Relaxed structures from a DFT study of Ti on Si's site at the triple Shockley stacking fault (5,3) on (0001) in SiC (P63mc); 4H polytype

They can include metastable forms, forms that only their symmetry keeps from distorting, and reference structures, such as a clean host or a free molecule. Many lattices were held, and may come from another functional. Learned potentials proposed many of the starting structures, and made any amorphous part.

A periodic cell with the fault and a point defect at one site (144 C, 143 Si and 1 Ti atoms), relaxed in r2SCAN:
288
Lattice="9.2277 -5.3276 0 0 10.6552 0 -1.538 -0.8879 30.1988" pbc="T T T"
Si 4.615 -2.664 0.011
Si 7.691 -2.664 0.012
Si 0.001 0 0.011
Si 3.077 0 0.011
Si 6.153 0 0.011
Si 1.539 2.664 0.011
Si 4.615 2.664 0.01
Si 7.69 2.664 0.011
Si 0.001 5.327 0.011
Si 3.077 5.328 0.01
Si 6.153 5.328 0.011
Si 1.539 7.991 0.011
C 4.615 -2.664 1.903
C 7.691 -2.664 1.903
C 0.001 0 1.903
C 3.077 0 1.903
C 6.153 0 1.903
C 1.539 2.664 1.903
C 4.615 2.664 1.903
C 7.691 2.664 1.903
C 0.001 5.328 1.903
C 3.077 5.328 1.903
C 6.153 5.328 1.903
C 1.539 7.992 1.903
Si 6.153 -3.552 2.527
Si 1.539 -0.888 2.527
Si 4.615 -0.888 2.527
Si 7.691 -0.888 2.527
Si 0.001 1.776 2.527
Si 3.077 1.776 2.527
Si 6.153 1.776 2.527
Si 1.539 4.44 2.527
Si 4.615 4.44 2.527
Si 7.691 4.44 2.527
Si 0.001 7.104 2.527
Si 3.077 7.104 2.527
C 6.153 -3.552 4.413
C 1.54 -0.888 4.413
C 4.615 -0.888 4.413
C 7.691 -0.888 4.413
C 0.002 1.776 4.413
C 3.078 1.776 4.413
C 6.153 1.776 4.413
C 1.54 4.439 4.413
C 4.615 4.439 4.413
C 7.691 4.44 4.413
C 0.002 7.103 4.413
C 3.078 7.103 4.413
Si 7.691 -4.44 5.044
Si 3.077 -1.776 5.044
Si 6.153 -1.776 5.044
Si 1.54 0.888 5.044
Si 4.615 0.888 5.044
Si 7.691 0.888 5.044
Si 0.002 3.552 5.044
Si 3.077 3.551 5.044
Si 6.153 3.552 5.044
Si 1.539 6.215 5.044
Si 4.615 6.215 5.044
Si 0.001 8.879 5.044
C 7.691 -4.44 6.936
C 3.077 -1.776 6.936
C 6.153 -1.776 6.936
C 1.539 0.888 6.936
C 4.615 0.888 6.936
C 7.691 0.888 6.936
C 0.001 3.551 6.936
C 3.077 3.551 6.936
C 6.153 3.551 6.936
C 1.539 6.215 6.936
C 4.615 6.215 6.936
C 0.001 8.879 6.936
Si 6.153 -3.552 7.56
Si 1.539 -0.888 7.56
Si 4.615 -0.888 7.56
Si 7.69 -0.888 7.56
Si 0.001 1.775 7.56
Si 3.077 1.775 7.56
Si 6.153 1.776 7.56
Si 1.539 4.439 7.56
Si 4.615 4.439 7.56
Si 7.691 4.439 7.56
Si 0.001 7.103 7.56
Si 3.077 7.103 7.56
C 6.152 -3.552 9.446
C 1.539 -0.888 9.447
C 4.614 -0.888 9.447
C 7.69 -0.888 9.447
C 0.001 1.776 9.447
C 3.076 1.776 9.447
C 6.152 1.776 9.447
C 1.539 4.439 9.447
C 4.614 4.439 9.447
C 7.691 4.439 9.447
C 0.001 7.103 9.446
C 3.076 7.103 9.447
Si 4.614 -2.664 10.073
Si 7.69 -2.664 10.073
Si 0.001 0 10.074
Si 3.076 0 10.074
Si 6.152 0 10.073
Si 1.539 2.663 10.074
Si 4.614 2.664 10.074
Si 7.69 2.663 10.073
Si 0.001 5.327 10.073
Si 3.077 5.327 10.074
Si 6.152 5.327 10.073
Si 1.538 7.991 10.073
C 4.614 -2.663 11.959
C 7.69 -2.664 11.959
C 0.001 0 11.961
C 3.077 0 11.961
C 6.152 0 11.961
C 1.539 2.664 11.961
C 4.614 2.664 11.961
C 7.69 2.663 11.959
C 0.001 5.327 11.959
C 3.076 5.327 11.961
C 6.152 5.327 11.959
C 1.538 7.992 11.959
Si 7.69 -4.44 12.585
Si 3.076 -1.776 12.586
Si 6.153 -1.776 12.585
Si 1.539 0.888 12.588
Si 4.614 0.889 12.588
Si 7.691 0.887 12.585
Si 0 3.552 12.586
Si 3.076 3.551 12.588
Si 6.153 3.552 12.586
Si 1.539 6.216 12.585
Si 4.614 6.216 12.585
Si 0 8.879 12.585
C 7.689 -4.441 14.472
C 3.077 -1.776 14.473
C 6.154 -1.777 14.472
C 1.539 0.888 14.477
C 4.614 0.888 14.478
C 7.692 0.886 14.471
C 0.001 3.552 14.473
C 3.077 3.551 14.478
C 6.152 3.552 14.473
C 1.539 6.218 14.472
C 4.614 6.218 14.472
C -0.001 8.878 14.472
Si 6.152 -3.552 15.099
Si 1.536 -0.89 15.097
Si 4.617 -0.89 15.097
Si 7.691 -0.888 15.1
Si -0.003 1.774 15.097
Si 3.076 1.776 15.109
Si 6.156 1.775 15.097
Si 1.538 4.443 15.097
Si 4.615 4.443 15.097
Si 7.69 4.439 15.1
Si 0.001 7.103 15.099
Si 3.076 7.104 15.101
C 6.152 -3.552 16.985
C 1.532 -0.893 16.98
C 4.621 -0.893 16.98
C 7.691 -0.889 16.988
C -0.007 1.773 16.979
C 3.077 1.776 17.013
C 6.16 1.773 16.98
C 1.537 4.447 16.98
C 4.616 4.448 16.98
C 7.689 4.439 16.988
C 0.001 7.104 16.985
C 3.076 7.104 16.988
Si 4.616 -2.667 17.621
Si 7.686 -2.664 17.621
Si 0 -0.001 17.618
Si 3.076 -0.027 17.608
Si 6.153 -0.001 17.618
Si 1.515 2.677 17.608
Si 4.638 2.677 17.607
Si 7.694 2.664 17.621
Si -0.001 5.331 17.62
Si 3.076 5.328 17.618
Si 6.154 5.331 17.621
Si 1.536 7.988 17.621
C 4.621 -2.681 19.514
C 7.671 -2.661 19.514
C 3.075 -0.128 19.471
C 0 0 19.511
C 6.151 0 19.511
C 1.427 2.727 19.471
C 4.725 2.728 19.47
C 7.708 2.666 19.514
C -0.012 5.342 19.514
C 3.076 5.327 19.512
C 6.163 5.342 19.515
C 1.531 7.974 19.514
Si 6.151 -3.552 20.144
Si 1.527 -0.911 20.139
Si 4.624 -0.911 20.139
Si 7.689 -0.887 20.139
Si -0.025 1.778 20.139
Ti 3.076 1.776 20.085
Si 6.176 1.778 20.139
Si 7.691 4.44 20.139
Si 1.524 4.46 20.139
Si 4.628 4.46 20.139
Si 0 7.103 20.144
Si 3.076 7.102 20.139
C 6.151 -3.552 22.031
C 1.535 -0.892 22.028
C 4.615 -0.891 22.028
C 7.689 -0.889 22.027
C -0.004 1.774 22.028
C 6.155 1.774 22.028
C 1.536 4.442 22.028
C 4.614 4.442 22.028
C 7.689 4.439 22.027
C -0.001 7.103 22.031
C 3.075 7.103 22.027
C 3.075 1.775 22.107
Si 7.687 -4.441 22.657
Si 3.075 -1.777 22.654
Si 6.153 -1.778 22.658
Si 1.531 0.884 22.663
Si 4.619 0.884 22.663
Si 7.691 0.886 22.657
Si -0.001 3.551 22.654
Si 3.075 3.558 22.663
Si 6.151 3.551 22.654
Si 1.537 6.217 22.657
Si 4.613 6.217 22.657
Si -0.002 8.878 22.657
C 7.688 -4.441 24.544
C 3.076 -1.776 24.541
C 6.153 -1.777 24.544
C 7.691 0.886 24.544
C 0 3.551 24.542
C 6.151 3.551 24.542
C 1.538 6.217 24.544
C 4.613 6.216 24.544
C -0.002 8.879 24.544
C 1.531 0.883 24.551
C 4.621 0.883 24.551
C 3.075 3.559 24.551
Si 4.614 -2.663 25.174
Si 7.69 -2.665 25.175
Si -0.004 -0.002 25.179
Si 3.076 0 25.175
Si 6.155 -0.002 25.179
Si 1.538 2.663 25.175
Si 4.614 2.663 25.175
Si 7.689 2.662 25.175
Si 0.001 5.327 25.175
Si 3.076 5.331 25.179
Si 6.15 5.327 25.175
Si 1.537 7.992 25.174
C 4.614 -2.663 27.067
C 7.69 -2.665 27.067
C -0.002 -0.001 27.07
C 3.076 0 27.068
C 6.154 -0.001 27.07
C 1.538 2.664 27.068
C 4.614 2.664 27.067
C 7.689 2.663 27.067
C 0.001 5.327 27.067
C 3.076 5.329 27.07
C 6.151 5.327 27.067
C 1.538 7.992 27.067
Si 7.689 -4.44 27.693
Si 3.076 -1.776 27.692
Si 6.153 -1.777 27.693
Si 1.538 0.888 27.692
Si 4.614 0.887 27.692
Si 7.691 0.887 27.693
Si 0 3.551 27.692
Si 3.076 3.552 27.692
Si 6.152 3.551 27.692
Si 1.538 6.216 27.693
Si 4.614 6.216 27.693
Si -0.001 8.878 27.693
C 7.69 -4.44 29.579
C 3.077 -1.776 29.578
C 6.153 -1.776 29.579
C 1.539 0.888 29.578
C 4.615 0.888 29.578
C 7.691 0.888 29.579
C 0.001 3.552 29.578
C 3.077 3.552 29.578
C 6.153 3.552 29.578
C 1.538 6.216 29.579
C 4.615 6.216 29.579
C 0.001 8.879 29.579

A periodic cell with the fault and a point defect at one site (144 C, 143 Si and 1 Ti atoms), relaxed in r2SCAN:
288
Lattice="9.2277 -5.3276 0 0 10.6552 0 -1.538 -0.8879 30.1988" pbc="T T T"
Si 4.617 -2.667 0.007
Si 7.687 -2.663 0.007
Si 0 0 0.004
Si 6.153 0 0.004
Si 7.694 2.664 0.007
Si -0.001 5.332 0.007
Si 3.077 5.329 0.004
Si 6.155 5.332 0.007
Si 1.537 7.988 0.007
C 4.622 -2.681 1.901
C 7.673 -2.66 1.901
C 3.077 -0.127 1.858
C 0.001 0.001 1.898
C 6.152 0 1.898
C 1.428 2.728 1.858
C 4.725 2.728 1.857
C 7.709 2.667 1.901
C -0.011 5.343 1.901
C 3.077 5.328 1.898
C 6.164 5.343 1.901
C 1.532 7.975 1.901
Si 6.153 -3.551 2.53
Si 1.528 -0.91 2.526
Si 4.625 -0.91 2.526
Si 7.69 -0.887 2.526
Si -0.024 1.778 2.526
Ti 3.077 1.777 2.473
Si 6.177 1.778 2.526
Si 7.692 4.441 2.526
Si 1.525 4.46 2.526
Si 4.629 4.46 2.526
Si 0.001 7.104 2.53
Si 3.077 7.103 2.526
C 6.152 -3.551 4.416
C 1.537 -0.891 4.414
C 4.617 -0.891 4.414
C 7.691 -0.888 4.413
C -0.003 1.776 4.414
C 6.156 1.776 4.414
C 1.537 4.443 4.414
C 4.616 4.443 4.414
C 7.69 4.44 4.413
C 0.001 7.104 4.416
C 3.077 7.104 4.413
C 3.076 1.776 4.494
Si 7.688 -4.44 5.048
Si 3.076 -1.776 5.046
Si 6.154 -1.777 5.048
Si 7.693 0.888 5.048
Si 0 3.552 5.046
Si 6.153 3.552 5.046
Si 1.538 6.218 5.048
Si 4.615 6.218 5.048
Si -0.001 8.878 5.048
Si 1.532 0.884 5.054
Si 4.621 0.884 5.054
Si 3.077 3.56 5.054
C 7.688 -4.441 6.94
C 3.076 -1.775 6.939
C 6.153 -1.777 6.94
C 1.531 0.883 6.948
C 4.621 0.884 6.948
C 7.691 0.887 6.94
C 0.001 3.551 6.939
C 3.076 3.56 6.948
C 6.15 3.551 6.939
C 1.538 6.217 6.94
C 4.614 6.217 6.94
C -0.002 8.878 6.94
Si 6.152 -3.552 7.565
Si 1.536 -0.89 7.567
Si 4.615 -0.89 7.567
Si 7.691 -0.889 7.565
Si -0.003 1.775 7.567
Si 3.076 1.776 7.56
Si 6.154 1.775 7.568
Si 1.537 4.442 7.567
Si 4.614 4.442 7.568
Si 7.689 4.439 7.565
Si 0 7.103 7.565
Si 3.076 7.104 7.565
C 3.075 1.775 9.449
C 6.151 -3.552 9.452
C 1.537 -0.89 9.453
C 4.613 -0.89 9.453
C 7.689 -0.888 9.451
C -0.002 1.776 9.453
C 6.152 1.776 9.454
C 1.536 4.44 9.453
C 4.614 4.44 9.453
C 7.689 4.439 9.452
C -0.001 7.103 9.452
C 3.075 7.103 9.452
Si 4.614 -2.665 10.079
Si 7.689 -2.664 10.079
Si 0 -0.001 10.079
Si 3.075 0 10.078
Si 6.151 -0.001 10.079
Si 1.538 2.663 10.078
Si 4.613 2.663 10.078
Si 7.69 2.664 10.08
Si -0.001 5.327 10.079
Si 3.075 5.327 10.079
Si 6.152 5.327 10.079
Si 1.538 7.99 10.079
C 4.613 -2.665 11.966
C 7.689 -2.664 11.966
C -0.001 -0.001 11.966
C 3.075 -0.001 11.965
C 6.151 -0.001 11.966
C 1.537 2.663 11.965
C 4.613 2.663 11.966
C 7.689 2.663 11.967
C -0.001 5.327 11.966
C 3.075 5.327 11.966
C 6.151 5.327 11.966
C 1.537 7.99 11.966
Si 7.689 -4.44 12.592
Si 3.075 -1.777 12.592
Si 6.151 -1.777 12.592
Si 1.537 0.887 12.592
Si 4.613 0.887 12.592
Si 7.689 0.887 12.592
Si -0.001 3.551 12.592
Si 3.075 3.551 12.592
Si 6.151 3.551 12.592
Si 1.537 6.215 12.592
Si 4.613 6.215 12.592
Si 0 8.879 12.592
C 7.689 -4.44 14.48
C 3.075 -1.776 14.479
C 6.151 -1.776 14.48
C 1.537 0.887 14.479
C 4.613 0.887 14.479
C 7.689 0.887 14.48
C 0 3.551 14.479
C 3.075 3.551 14.479
C 6.151 3.551 14.479
C 1.537 6.215 14.48
C 4.613 6.215 14.479
C 0 8.879 14.48
Si 6.151 -3.552 15.105
Si 1.538 -0.888 15.105
Si 4.613 -0.888 15.105
Si 7.689 -0.889 15.105
Si 0 1.775 15.105
Si 3.075 1.775 15.105
Si 6.151 1.775 15.105
Si 1.537 4.439 15.105
Si 4.613 4.439 15.105
Si 7.689 4.439 15.105
Si 0 7.103 15.105
Si 3.075 7.103 15.105
C 6.152 -3.552 16.991
C 1.538 -0.888 16.991
C 4.614 -0.888 16.991
C 7.69 -0.888 16.991
C 0 1.776 16.991
C 3.076 1.775 16.991
C 6.152 1.776 16.991
C 1.538 4.439 16.991
C 4.614 4.439 16.992
C 7.69 4.439 16.991
C 0 7.103 16.992
C 3.076 7.103 16.991
Si 4.614 -2.664 17.622
Si 7.69 -2.664 17.622
Si 0 0 17.622
Si 3.076 0 17.622
Si 6.152 -0.001 17.622
Si 1.538 2.663 17.622
Si 4.614 2.663 17.622
Si 7.69 2.663 17.622
Si 0 5.327 17.622
Si 3.076 5.327 17.622
Si 6.152 5.327 17.622
Si 1.538 7.991 17.622
C 4.614 -2.664 19.514
C 7.69 -2.664 19.514
C 0 0 19.514
C 3.076 0 19.514
C 6.152 -0.001 19.514
C 1.538 2.663 19.514
C 4.614 2.663 19.514
C 7.689 2.663 19.514
C 0 5.327 19.514
C 3.076 5.327 19.514
C 6.152 5.327 19.514
C 1.538 7.991 19.514
Si 6.152 -3.552 20.138
Si 1.538 -0.888 20.138
Si 4.614 -0.888 20.138
Si 7.69 -0.889 20.138
Si 0 1.775 20.138
Si 3.076 1.775 20.139
Si 6.151 1.775 20.138
Si 1.538 4.439 20.138
Si 4.613 4.439 20.138
Si 7.689 4.439 20.138
Si 0 7.103 20.138
Si 3.076 7.103 20.138
C 6.151 -3.553 22.024
C 1.537 -0.888 22.025
C 4.613 -0.888 22.024
C 7.689 -0.889 22.024
C -0.001 1.775 22.025
C 3.075 1.775 22.025
C 6.151 1.775 22.024
C 1.537 4.439 22.024
C 4.613 4.439 22.024
C 7.689 4.439 22.024
C -0.001 7.103 22.024
C 3.075 7.103 22.024
Si 6.151 -1.777 22.65
Si 7.689 0.887 22.649
Si 6.151 3.551 22.65
Si 1.537 6.215 22.65
Si 4.613 6.215 22.649
Si 7.689 -4.44 22.651
Si 3.075 -1.776 22.651
Si 1.537 0.887 22.651
Si 4.613 0.887 22.651
Si 0 3.551 22.651
Si 3.075 3.551 22.651
Si -0.001 8.879 22.651
C 7.69 -4.44 24.538
C 3.076 -1.776 24.538
C 6.152 -1.776 24.535
C 1.538 0.888 24.538
C 4.613 0.887 24.538
C 7.69 0.888 24.535
C 0 3.551 24.538
C 3.075 3.552 24.538
C 6.151 3.551 24.535
C 1.538 6.216 24.535
C 4.613 6.215 24.535
C 0 8.88 24.538
Si 4.615 -2.664 25.166
Si 7.689 -2.664 25.168
Si 0.001 0 25.17
Si 3.075 0 25.17
Si 6.153 -0.001 25.167
Si 1.538 2.663 25.17
Si 4.614 2.664 25.168
Si 7.689 2.663 25.166
Si 0 5.328 25.166
Si 3.076 5.329 25.167
Si 6.151 5.327 25.166
Si 1.538 7.991 25.168
C 4.616 -2.665 27.058
C 7.69 -2.664 27.06
C 0.001 0 27.064
C 3.075 0 27.064
C 6.154 -0.002 27.058
C 1.538 2.663 27.064
C 4.614 2.664 27.06
C 7.688 2.663 27.058
C 0.001 5.33 27.058
C 3.076 5.33 27.058
C 6.15 5.326 27.058
C 1.538 7.992 27.06
Si 7.686 -4.441 27.682
Si 3.079 -1.778 27.681
Si 6.153 -1.776 27.685
Si 1.538 0.888 27.694
Si 4.618 0.887 27.681
Si 7.69 0.888 27.684
Si 0 3.556 27.682
Si 3.077 3.556 27.682
Si 6.151 3.551 27.685
Si 1.538 6.217 27.685
Si 4.614 6.216 27.684
Si -0.003 8.877 27.681
C 7.683 -4.442 29.564
C 3.083 -1.78 29.564
C 6.153 -1.776 29.573
C 1.538 0.888 29.598
C 4.622 0.885 29.564
C 7.691 0.888 29.57
C 0 3.56 29.564
C 3.078 3.56 29.564
C 6.152 3.552 29.573
C 1.539 6.217 29.573
C 4.615 6.216 29.57
C -0.005 8.875 29.564
Si 1.539 -0.914 30.193
Si -0.022 1.79 30.193
Si 3.1 1.789 30.193

A periodic cell with the fault and a point defect at one site (144 C, 143 Si and 1 Ti atoms), relaxed in r2SCAN:
288
Lattice="9.2277 -5.3276 0 0 10.6552 0 -1.538 -0.8879 30.1988" pbc="T T T"
Si 4.616 -2.664 0.008
Si 7.684 -2.643 0.007
Ti 0 0.001 0.009
Si 3.097 -0.004 0.007
Si 6.152 0.001 0.009
Si 7.676 2.649 0.007
Si 1.545 2.685 0.007
Si 4.613 2.663 0.008
Si 0 5.33 0.008
Si 3.077 5.328 0.009
Si 6.132 5.324 0.007
Si 1.553 7.976 0.007
C 4.616 -2.663 1.902
C 7.691 -2.659 1.904
C 3.081 -0.001 1.904
C 6.153 0.001 1.903
C 1.54 2.669 1.903
C 4.615 2.665 1.902
C 7.688 2.663 1.904
C 0.002 5.329 1.902
C 3.078 5.329 1.903
C 6.15 5.327 1.903
C 1.543 7.99 1.904
C 0.002 0.001 2.006
Si 6.153 -3.551 2.528
Si 1.551 -0.893 2.545
Si 4.618 -0.888 2.53
Si 7.691 -0.884 2.53
Si 0.002 1.79 2.545
Si 3.078 1.777 2.528
Si 6.151 1.775 2.53
Si 1.54 4.444 2.53
Si 4.613 4.439 2.53
Si 7.68 4.434 2.545
Si 0.002 7.104 2.527
Si 3.08 7.103 2.53
C 6.154 -3.551 4.415
C 1.548 -0.891 4.429
C 4.617 -0.888 4.417
C 7.692 -0.885 4.417
C 0.002 1.786 4.429
C 3.077 1.777 4.415
C 6.152 1.776 4.416
C 1.54 4.443 4.416
C 4.614 4.439 4.416
C 7.683 4.436 4.429
C 0.002 7.105 4.415
C 3.08 7.104 4.417
Si 6.155 -1.775 5.048
Si 4.615 0.888 5.048
Si 7.691 0.89 5.048
Si 3.076 3.553 5.048
Si 1.541 6.218 5.048
Si 4.617 6.215 5.048
Si 7.691 -4.438 5.051
Si 3.083 -1.778 5.054
Si 1.54 0.889 5.051
Si 6.148 3.55 5.054
Si 0.002 3.559 5.054
Si 0.002 8.88 5.05
C 7.691 -4.439 6.942
C 3.08 -1.777 6.945
C 6.154 -1.775 6.94
C 1.539 0.889 6.942
C 4.614 0.888 6.94
C 7.69 0.889 6.94
C 0.001 3.556 6.945
C 3.076 3.552 6.94
C 6.15 3.551 6.945
C 1.54 6.217 6.94
C 4.616 6.215 6.94
C 0.001 8.879 6.942
Si 6.153 -3.551 7.565
Si 1.54 -0.888 7.565
Si 4.616 -0.888 7.567
Si 7.691 -0.886 7.566
Si 0.001 1.778 7.566
Si 3.077 1.776 7.566
Si 6.152 1.775 7.566
Si 1.539 4.442 7.566
Si 4.614 4.44 7.567
Si 7.69 4.44 7.566
Si 0.001 7.104 7.566
Si 3.078 7.103 7.567
C 6.153 -3.551 9.452
C 1.539 -0.888 9.452
C 4.615 -0.887 9.453
C 7.69 -0.887 9.452
C 0.001 1.776 9.452
C 3.077 1.777 9.452
C 6.152 1.776 9.452
C 1.539 4.441 9.452
C 4.614 4.44 9.453
C 7.69 4.44 9.452
C 0.001 7.104 9.452
C 3.077 7.103 9.453
Si 4.615 -2.663 10.079
Si 7.691 -2.663 10.078
Si 0.001 0 10.078
Si 3.077 0.001 10.078
Si 6.153 0.001 10.079
Si 1.539 2.664 10.078
Si 4.615 2.664 10.079
Si 7.691 2.664 10.078
Si 0.001 5.328 10.079
Si 3.077 5.328 10.08
Si 6.153 5.328 10.078
Si 1.539 7.992 10.078
C 4.615 -2.663 11.965
C 7.69 -2.663 11.965
C 0.001 0 11.965
C 3.077 0.001 11.965
C 6.153 0.001 11.966
C 1.539 2.664 11.965
C 4.615 2.664 11.965
C 7.691 2.664 11.965
C 0.001 5.328 11.965
C 3.077 5.328 11.966
C 6.153 5.328 11.965
C 1.539 7.992 11.965
Si 7.691 -4.439 12.591
Si 3.077 -1.775 12.591
Si 6.153 -1.775 12.591
Si 1.539 0.888 12.591
Si 4.615 0.888 12.591
Si 7.691 0.888 12.591
Si 0.001 3.552 12.591
Si 3.077 3.552 12.592
Si 6.153 3.552 12.591
Si 1.539 6.216 12.591
Si 4.615 6.216 12.591
Si 0.001 8.88 12.591
C 7.69 -4.439 14.478
C 3.076 -1.775 14.478
C 6.152 -1.775 14.478
C 1.538 0.888 14.478
C 4.614 0.889 14.478
C 7.69 0.889 14.478
C 0.001 3.552 14.478
C 3.076 3.552 14.478
C 6.152 3.552 14.478
C 1.539 6.216 14.478
C 4.615 6.216 14.478
C 0 8.88 14.478
Si 6.152 -3.551 15.104
Si 1.538 -0.887 15.104
Si 4.614 -0.887 15.104
Si 7.69 -0.887 15.104
Si 0 1.776 15.103
Si 3.076 1.776 15.104
Si 6.152 1.776 15.104
Si 1.538 4.44 15.104
Si 4.614 4.44 15.104
Si 7.69 4.44 15.104
Si 0.001 7.104 15.104
Si 3.076 7.104 15.104
C 6.152 -3.551 16.99
C 1.538 -0.887 16.99
C 4.614 -0.887 16.99
C 7.69 -0.887 16.99
C 0 1.776 16.99
C 3.076 1.776 16.99
C 6.152 1.777 16.99
C 1.538 4.44 16.99
C 4.614 4.44 16.99
C 7.69 4.44 16.99
C 0 7.104 16.99
C 3.076 7.104 16.99
Si 4.614 -2.663 17.62
Si 7.69 -2.663 17.62
Si 0 0 17.62
Si 3.076 0 17.62
Si 6.152 0.001 17.62
Si 1.538 2.664 17.62
Si 4.614 2.664 17.62
Si 7.69 2.664 17.621
Si 0 5.328 17.62
Si 3.076 5.328 17.62
Si 6.152 5.328 17.62
Si 1.538 7.992 17.62
C 4.614 -2.664 19.511
C 7.69 -2.663 19.512
C 0 0 19.512
C 3.075 0 19.511
C 6.152 0 19.511
C 1.538 2.664 19.511
C 4.614 2.664 19.512
C 7.689 2.664 19.512
C 0 5.328 19.511
C 3.076 5.328 19.511
C 6.152 5.328 19.512
C 1.538 7.992 19.512
Si 6.151 -3.552 20.136
Si 1.538 -0.888 20.136
Si 4.614 -0.888 20.134
Si 7.689 -0.888 20.135
Si 0 1.776 20.136
Si 3.075 1.776 20.136
Si 6.151 1.776 20.136
Si 1.538 4.44 20.134
Si 4.613 4.44 20.136
Si 7.689 4.44 20.136
Si 0 7.104 20.136
Si 3.076 7.104 20.136
C 6.151 -3.552 22.022
C 1.537 -0.888 22.022
C 4.613 -0.888 22.019
C 7.689 -0.888 22.021
C -0.001 1.776 22.022
C 3.075 1.776 22.021
C 6.151 1.775 22.022
C 1.537 4.44 22.019
C 4.613 4.439 22.022
C 7.689 4.44 22.022
C -0.001 7.103 22.022
C 3.075 7.103 22.021
Si 7.689 -4.44 22.648
Si 3.076 -1.776 22.647
Si 6.15 -1.775 22.647
Si 1.537 0.888 22.648
Si 4.613 0.887 22.647
Si 7.689 0.887 22.648
Si 0 3.552 22.647
Si 3.074 3.552 22.647
Si 6.151 3.551 22.648
Si 1.537 6.214 22.647
Si 4.613 6.216 22.648
Si -0.001 8.879 22.648
C 7.689 -4.438 24.535
C 3.077 -1.776 24.532
C 6.149 -1.774 24.532
C 1.537 0.888 24.534
C 4.612 0.886 24.532
C 7.689 0.887 24.534
C 0 3.553 24.532
C 3.073 3.552 24.532
C 6.15 3.551 24.535
C 1.538 6.213 24.532
C 4.612 6.216 24.534
C 0 8.879 24.535
Si 4.614 -2.664 25.166
Si 7.689 -2.658 25.159
Si 0 0 25.165
Si 3.075 -0.001 25.166
Si 6.15 0.001 25.166
Si 1.536 2.664 25.166
Si 4.608 2.661 25.159
Si 7.689 2.663 25.165
Si 0 5.329 25.166
Si 3.076 5.327 25.166
Si 6.15 5.328 25.165
Si 1.542 7.989 25.159
C 7.689 -2.651 27.045
C 4.603 2.658 27.045
C 1.548 7.986 27.046
C 4.616 -2.664 27.06
C 0 0 27.058
C 3.074 -0.002 27.06
C 6.15 0.003 27.06
C 1.535 2.663 27.06
C 7.689 2.664 27.058
C 0 5.331 27.06
C 3.077 5.325 27.06
C 6.151 5.328 27.058
Si 7.689 -4.425 27.669
Si 3.079 -1.778 27.685
Si 6.152 -1.772 27.685
Si 1.537 0.888 27.687
Si 4.61 0.886 27.685
Si 7.689 0.889 27.687
Si 3.072 3.55 27.685
Si 6.139 3.545 27.669
Si -0.001 3.556 27.685
Si 1.541 6.214 27.685
Si 4.614 6.215 27.687
Si 0.012 8.872 27.669
C 7.69 -4.33 29.536
C 6.058 3.498 29.536
C 0.095 8.826 29.537
C 3.092 -1.779 29.574
C 6.147 -1.76 29.573
C 1.538 0.888 29.575
C 4.604 0.877 29.573
C 7.69 0.889 29.575
C 3.061 3.549 29.573
C 0.005 3.568 29.573
C 1.549 6.204 29.573
C 4.615 6.216 29.575
